Relaxed surfaces of Li2BeSiO4 (P21/c)

Miller indices refer to the conventional cell with roughly a = 4.7 Å, b = 9.9 Å, c = 7.7 Å, beta = 127.8°. A slab's termination, or an adsorbate's site, needn't be the most stable one. Unless it was free, the lattice is the bulk crystal's, which may come from another functional.

A (010) slab (8 Be, 16 Li, 32 O and 8 Si atoms), relaxed in r2SCAN:
64
Lattice="4.7534 0 0 -0.0706 6.1039 0 0 0 32.1827" pbc="T T F"
Li 3.17 2.972 7.137
O 1.643 0.142 7.224
O 1.336 2.838 7.262
Be 3.052 6.095 7.545
O 3.989 1.264 7.651
Li 0.901 4.554 7.734
Si 0.871 1.436 7.85
O 3.575 4.68 8.022
O 1.051 1.404 9.497
Li 3.791 1.599 9.702
Si 3.841 4.706 9.653
O 0.699 4.849 9.805
Li 1.436 3.127 10.287
O 3.063 6.001 10.26
Be 1.49 0.086 10.365
O 3.378 3.346 10.424
Li 3.812 0.11 12.035
O 1.067 0.277 11.976
Be 3.859 3.139 12.026
O 0.722 2.904 12.052
O 3.1 1.831 12.643
Si 1.473 1.654 12.76
Li 0.994 4.623 12.788
O 3.626 4.52 12.941
O 1.078 1.558 14.341
Li 3.726 1.439 14.475
Si 3.23 4.418 14.523
O 1.605 4.242 14.633
O 3.978 3.158 15.217
Li 0.88 5.956 15.242
Be 0.846 2.937 15.265
O 3.647 5.784 15.326
O 1.306 2.732 16.856
Li 3.292 2.904 16.941
Be 3.187 5.989 16.917
O 1.636 0.106 16.965
O 4.017 1.19 17.55
Si 0.889 1.366 17.659
Li 1.314 4.491 17.707
O 3.419 4.61 17.841
O 1.285 1.468 19.242
Li 3.406 1.571 19.395
Si 3.814 4.706 19.423
O 0.688 4.883 19.54
Li 1.4 3.162 20.148
O 3.063 5.956 20.131
Be 1.517 0.087 20.156
O 3.409 3.329 20.206
O 1.037 0.294 21.758
Be 3.831 3.138 21.818
Li 3.848 0.075 21.896
O 0.722 2.949 21.922
O 3.111 1.797 22.377
Si 1.5 1.654 22.53
Li 1.379 4.651 22.48
O 3.392 4.455 22.686
O 1.234 1.628 24.161
Si 3.213 4.488 24.332
Li 3.313 1.502 24.449
O 1.577 4.316 24.532
Be 0.711 3.043 24.638
O 3.677 5.89 24.92
O 3.984 3.194 24.959
Li 0.758 6.024 25.046

A (021) slab (12 Be, 24 Li, 48 O and 12 Si atoms), relaxed in r2SCAN:
96
Lattice="4.7534 0 0 -0.1412 15.6664 0 0 0 25.0221" pbc="T T F"
Li 1.364 2.439 7.075
Li 0.827 10.365 7.083
O 3.437 2.398 7.241
O 3.659 10.23 7.212
O 1.632 4.22 7.526
Li 3.771 12.06 7.467
O 0.935 12.126 7.606
Be 3.113 3.848 7.704
O 3.999 7.694 8.055
O 1.605 8.871 8.252
Si 3.245 9.133 8.273
Li 1.418 15.494 8.283
Be 0.732 7.609 8.354
O 3.284 15.58 8.355
Si 3.87 1.451 8.514
O 3.981 4.724 8.615
O 0.754 1.55 8.666
Si 0.847 4.776 8.828
Si 1.38 12.746 9.001
O 3.009 12.996 9.045
O 1.271 6.331 9.111
Li 3.245 6.435 9.193
O 0.64 14.19 9.276
Be 3.773 14.375 9.373
O 3.139 2.099 9.828
O 3.625 9.596 9.822
Li 0.887 9.889 9.843
Be 1.506 2.191 10.016
O 1.126 3.833 10.135
Li 3.637 11.541 10.205
O 1.021 11.734 10.256
Li 3.79 3.758 10.468
Li 1.375 7.095 10.954
O 3.396 7.101 11.041
O 3.561 14.883 11.019
Li 0.862 15.03 10.967
Be 3.175 8.786 11.157
Li 3.796 1.104 11.322
O 1.048 1.328 11.346
O 1.541 8.918 11.343
Be 0.763 12.203 11.787
Li 1.447 4.551 11.945
O 3.887 12.389 11.918
O 3.399 4.635 12.109
O 1.517 13.617 12.164
Si 3.145 13.808 12.171
Si 3.815 6.203 12.343
O 0.687 6.271 12.535
O 3.926 9.396 12.488
Si 0.798 9.464 12.679
Si 1.467 1.858 12.851
O 3.095 2.05 12.858
O 1.213 11.032 12.913
O 0.725 3.277 13.104
Li 3.165 11.115 13.077
Be 3.849 3.464 13.235
O 3.071 6.749 13.679
O 3.564 14.338 13.676
Li 0.816 14.562 13.7
Be 1.438 6.881 13.865
O 1.051 0.783 14.003
O 1.216 8.565 13.981
Li 3.75 0.636 14.055
Li 3.237 8.572 14.068
Li 0.822 11.908 14.554
O 3.591 3.932 14.766
Li 0.975 4.126 14.817
O 3.487 11.834 14.887
Be 3.106 13.475 15.006
Li 3.726 5.778 15.179
O 0.987 6.07 15.2
O 1.473 13.567 15.194
Be 0.839 1.291 15.649
O 3.972 1.476 15.746
Li 1.367 9.231 15.829
O 3.341 9.335 15.911
O 1.603 2.671 15.977
Si 3.233 2.921 16.021
Si 3.766 10.891 16.194
O 0.631 10.942 16.407
O 3.859 14.117 16.356
Si 0.742 14.216 16.508
O 1.328 0.087 16.667
Li 3.194 0.172 16.739
Si 1.367 6.534 16.749
Be 3.88 8.057 16.668
O 3.007 6.796 16.77
O 0.613 7.972 16.967
Be 1.499 11.818 17.318
O 3.678 3.54 17.416
O 2.98 11.446 17.496
Li 0.841 3.606 17.556
O 0.953 5.436 17.81
O 1.175 13.268 17.782
Li 3.785 5.302 17.939
Li 3.249 13.228 17.947

A (031) slab (16 Be, 32 Li, 64 O and 16 Si atoms), relaxed in r2SCAN with the first 64 atoms held:
128
Lattice="4.7534 0 0 -0.2118 20.7779 0 0 0 27.0679" pbc="T T F"
O 2.987 12.232 11.228
O 1.139 14.065 11.206
Be 0.834 1.829 11.272
O 3.966 2.045 11.336
O 1.595 3.278 11.335
Si 3.22 3.486 11.324
Si 1.392 7.273 11.344
O 3.018 7.481 11.332
O 0.646 8.714 11.331
Li 1.16 17.438 11.283
Be 3.034 19.132 11.295
Be 3.779 8.93 11.395
Be 1.367 12.405 11.372
Li 3.24 14.098 11.385
O 1.413 19.304 11.44
O 3.261 17.472 11.461
O 3.795 19.986 12.467
O 1.295 0.897 12.575
Si 0.667 20.091 12.646
Li 3.279 1.01 12.733
O 3.636 4.302 12.682
Li 0.867 4.497 12.689
O 0.99 6.428 12.682
Li 3.643 6.261 12.753
Li 0.899 9.877 12.799
Li 1.263 15.128 12.819
O 3.551 9.71 12.87
Li 3.675 11.641 12.863
O 0.905 11.836 12.87
Si 3.663 16.825 12.905
O 3.247 15.241 12.977
O 0.535 16.93 13.085
O 2.917 17.612 14.112
O 1.069 19.444 14.091
Li 1.301 2.04 14.167
Be 3.175 3.733 14.179
Be 0.763 7.208 14.157
O 3.896 7.424 14.22
O 1.524 8.657 14.22
Si 3.15 8.865 14.208
Si 1.321 12.652 14.228
O 2.947 12.86 14.216
O 0.575 14.093 14.216
O 3.402 2.073 14.346
O 1.554 3.906 14.324
Be 3.708 14.309 14.279
Be 1.296 17.784 14.257
Li 3.17 19.478 14.269
O 3.936 4.588 15.351
Si 0.808 4.693 15.531
O 1.224 6.276 15.459
Li 3.208 6.389 15.618
O 3.566 9.682 15.566
Li 0.796 9.876 15.573
Li 3.572 11.64 15.637
O 0.92 11.808 15.567
Li 0.828 15.257 15.683
Li 3.604 17.021 15.748
Li 1.192 20.508 15.703
Si 3.804 1.426 15.79
O 3.481 15.089 15.754
O 0.835 17.215 15.754
O 3.176 20.621 15.861
O 0.676 1.531 15.969
Li 3.881 0.891 7.031
Li 0.705 19.935 6.982
O 3.531 19.818 7.138
O 1.03 0.976 7.181
Si 1.477 1.887 8.4
O 3.115 2.139 8.361
Li 1.227 12.126 8.435
O 3.864 17.478 8.431
O 1.471 18.665 8.409
Si 3.11 18.937 8.382
O 0.722 3.335 8.465
O 3.303 12.116 8.609
O 1.505 13.96 8.559
Be 0.599 17.441 8.718
Be 3.999 3.312 8.817
Be 2.989 13.623 8.786
O 3.861 14.62 9.58
Li 1.337 4.608 9.739
O 1.132 16.316 9.706
Si 0.733 14.728 9.761
Li 3.119 16.461 9.783
O 3.484 19.681 9.819
Li 0.709 20.008 9.775
Li 3.346 0.828 9.93
O 1.25 1.099 9.851
O 3.529 4.318 9.943
Li 3.855 6.282 9.983
Si 3.729 11.405 10.032
O 0.965 6.401 10.06
Li 1.423 9.768 10.069
O 3.297 9.861 10.121
O 0.611 11.55 10.167
Be 1.563 2.518 16.779
Be 3.726 19.499 16.841
Li 0.835 7.46 16.939
O 3.039 2.211 16.983
O 1.088 3.984 16.99
Be 3.131 9.082 17.063
Be 0.704 12.628 17.081
O 3.839 12.831 17.135
O 1.47 14.049 17.134
O 2.856 18.271 17.136
O 0.468 19.46 17.082
O 3.566 7.501 17.217
O 1.49 9.206 17.22
Si 3.101 14.305 17.15
Si 1.216 17.996 17.168
Li 3.714 3.965 17.287
O 3.871 9.986 18.249
O 1.205 11.624 18.296
Si 0.756 10.083 18.398
Li 3.068 11.74 18.365
O 3.534 15.159 18.424
O 0.8 17.141 18.432
O 3.307 5.187 18.545
Li 0.705 15.274 18.505
Li 1.472 5.052 18.607
Li 3.634 16.986 18.578
Si 3.763 6.707 18.658
O 0.642 6.777 18.912
Be 1.506 7.841 19.612
O 2.991 7.526 19.835
O 1.162 9.351 19.812
Li 3.288 9.338 19.966
